Relaxed point defects in Sr12S16Ba4LaAs (P-1)

Each is one defect in a periodic cell, named by the atoms that it adds and removes. Nearby atoms may have rearranged, and its site needn't be the most stable one. Unless it was free, the lattice is the bulk crystal's, which may come from another functional.

One S vacancy (As2Ba8La2S31Sr24), relaxed in r2SCAN+rVV10:
67
Lattice="-2.8805 2.7281 11.5806 7.2248 5.4594 23.1487 -3.6183 15.6956 11.5833" pbc="T T T"
S -0.682 4.247 5.294
Sr -1.441 1.366 5.792
Sr -1.439 4.951 8.183
S 1.368 4.435 9.038
Ba -1.444 8.571 10.568
S -2.188 5.586 11.089
Sr 0.707 5.114 11.91
Sr -1.466 12.2 12.936
S -2.143 9.249 13.529
Sr -2.876 6.32 13.973
Sr 0.724 8.696 14.286
S 0.016 5.829 14.77
Sr 2.878 5.232 15.648
S -2.108 12.812 15.789
Sr -2.836 9.908 16.377
As 0.092 9.448 17.227
Sr -0.729 6.481 17.704
La 2.874 8.883 18.027
S -2.158 16.578 18.28
S 2.149 5.939 18.46
Ba -2.908 13.556 18.733
S -3.62 10.533 19.212
Ba 5.072 5.313 19.41
S 0.043 13.003 19.553
Sr -0.719 10.066 20.119
S -5.717 17.722 20.272
S 2.221 9.544 20.909
Sr -2.895 17.2 21.113
Ba 1.433 6.585 21.453
S -3.616 14.327 21.688
S 0.011 16.523 21.911
S 4.372 6.013 22.378
Sr -0.737 13.674 22.467
S -1.352 10.749 22.996
S 2.075 13.136 23.306
Sr 1.459 10.211 23.834
S -3.649 17.872 23.933
S 0.714 7.363 24.4
S 4.341 9.558 24.627
Ba -0.711 17.305 24.857
Sr 3.619 6.683 25.199
S -1.501 14.341 25.398
S 6.44 6.146 26.048
Sr 1.392 13.822 26.168
S 0.678 10.877 26.755
Ba -4.343 18.57 26.902
Ba 3.635 10.344 27.57
S -1.416 17.951 27.853
S 2.889 7.323 28.029
La -2.138 15.009 28.287
Sr 1.46 17.403 28.607
As 0.659 14.439 29.079
Sr 3.614 13.966 29.957
S 2.853 11.078 30.523
Sr -2.15 18.654 30.664
S 0.71 18.055 31.541
Sr 0.002 15.184 32.02
Sr 3.6 17.558 32.345
S 2.861 14.634 32.798
Sr 2.187 11.684 33.38
Sr 0.015 18.771 34.399
Sr 3.605 21.153 34.733
S 2.906 18.291 35.23
Ba 2.158 15.317 35.773
S -0.643 19.446 37.271
Sr 2.161 18.925 38.137
S 1.405 19.638 41.021
